Relaxed structures: Cd on Cd2SeTe(001)

The contact is strained to fit the semiconductor's face, in one or more orientations, and the learned potential PET-MAD chose the terminations. DFT then relaxed each cell, with the semiconductor's middle held.

A periodic cell with two interfaces (Cd90Se16Te20), relaxed in r2SCAN:
126
Lattice="4.5002 4.5008 0 -9.0005 9.0015 0 0.6175 -3.5851 44.1512" pbc="T T T"
Cd -2.25 2.25 0
Cd 2.25 2.25 0
Cd -6.75 6.751 0
Cd -2.25 6.751 0
Te 0 2.25 1.693
Te -4.5 6.751 1.693
Te 0 6.751 1.693
Te -4.5 11.252 1.693
Cd 0 0 3.384
Cd -4.5 4.501 3.384
Cd 0 4.501 3.384
Cd -4.5 9.001 3.384
Se -2.25 4.501 4.854
Se 2.25 4.501 4.854
Se -6.75 9.002 4.854
Se -2.25 9.002 4.854
Cd -2.25 2.25 6.324
Cd 2.25 2.25 6.324
Cd -6.75 6.751 6.324
Cd -2.25 6.751 6.324
Te 0.002 2.253 8.018
Te -4.498 6.752 8.024
Te 0.001 6.752 8.022
Te -4.497 11.255 8.023
Cd 0.065 0.006 9.721
Cd -4.441 4.501 9.726
Cd -0.035 4.5 9.721
Cd -4.526 9.004 9.725
Se 2.266 4.511 11.125
Se -2.231 8.998 11.139
Se -6.732 9.024 11.25
Se -2.233 4.485 11.255
Cd -2.228 2.166 12.684
Cd 2.276 2.345 12.67
Cd -6.733 6.693 12.652
Cd -2.209 6.807 12.662
Te 0.028 2.272 14.392
Te 0.019 6.705 14.412
Te -4.473 6.764 14.354
Te -4.46 11.321 14.384
Cd 0.888 0.061 15.998
Cd -4.02 4.494 16.042
Cd -0.837 4.469 16.036
Cd -5.021 9.054 15.999
Cd 1.724 2.145 18.309
Cd -2.43 5.222 18.312
Cd -5.686 5.611 18.34
Cd -3.406 7.899 18.311
Cd -6.55 8.323 18.313
Cd -1.346 2.546 18.41
Cd 0.993 4.906 18.481
Cd -0.337 7.379 18.488
Cd -4.187 10.635 18.516
Cd -0.595 -0.204 18.596
Cd 2.028 0.677 20.953
Cd -1.964 3.895 20.99
Cd -2.675 6.66 20.965
Cd -5.744 7.129 21
Cd -1.198 1.119 21.231
Cd 1.017 3.361 21.178
Cd -4.958 4.412 21.178
Cd -3.534 9.376 21.227
Cd 4.201 2.914 21.276
Cd 0.302 6.15 21.26
Cd -1.866 5.458 23.627
Cd -6.089 8.498 23.638
Cd 2.098 2.241 23.7
Cd -0.949 2.711 23.725
Cd -2.894 8.081 23.835
Cd -0.119 -0.002 23.897
Cd -4.012 3.215 23.889
Cd 1.262 4.974 23.897
Cd -5.106 5.836 23.852
Cd -3.828 10.77 23.921
Cd 2.833 0.977 26.278
Cd -1.207 4.165 26.297
Cd 1.89 3.652 26.447
Cd -1.95 6.877 26.384
Cd -5.111 7.365 26.448
Cd -0.48 1.379 26.527
Cd -2.734 9.652 26.451
Cd 0.591 -1.255 26.609
Cd -3.459 1.883 26.603
Cd -4.203 4.666 26.605
Cd -0.057 3.166 28.854
Cd -2.711 8.138 28.94
Cd 2.764 2.472 28.964
Cd -5.553 8.751 29.008
Cd -2.389 0.871 29.236
Cd -4.14 3.105 29.241
Cd -1.9 5.34 29.217
Cd 0.562 0.319 29.282
Cd -4.901 5.871 29.295
Cd -7.891 6.395 29.274
Cd -1.701 3.068 31.212
Cd 2.885 3.827 31.529
Cd -6.197 7.34 31.475
Cd -1.607 7.593 31.48
Te 0.558 3.174 33.082
Te 0.593 -1.317 33.215
Te -3.833 3.151 33.169
Te -3.906 7.662 33.162
Cd 0.634 0.982 34.877
Cd -3.879 5.412 34.885
Cd 0.6 5.368 34.864
Cd -3.91 9.906 34.902
Se -1.638 0.914 36.335
Se -6.14 5.414 36.342
Se 2.857 0.919 36.366
Se -1.635 5.417 36.353
Cd -1.633 3.166 37.827
Cd 2.868 3.166 37.827
Cd -6.133 7.667 37.827
Cd -1.633 7.667 37.827
Te 0.618 -1.335 39.52
Te -3.883 3.166 39.52
Te 0.617 3.166 39.52
Te -3.883 7.667 39.52
Cd 0.617 0.916 41.212
Cd -3.883 5.416 41.212
Cd 0.618 5.416 41.212
Cd -3.883 9.917 41.212
Se -1.633 0.916 42.681
Se 2.868 0.916 42.681
Se -6.133 5.416 42.681
Se -1.633 5.416 42.681
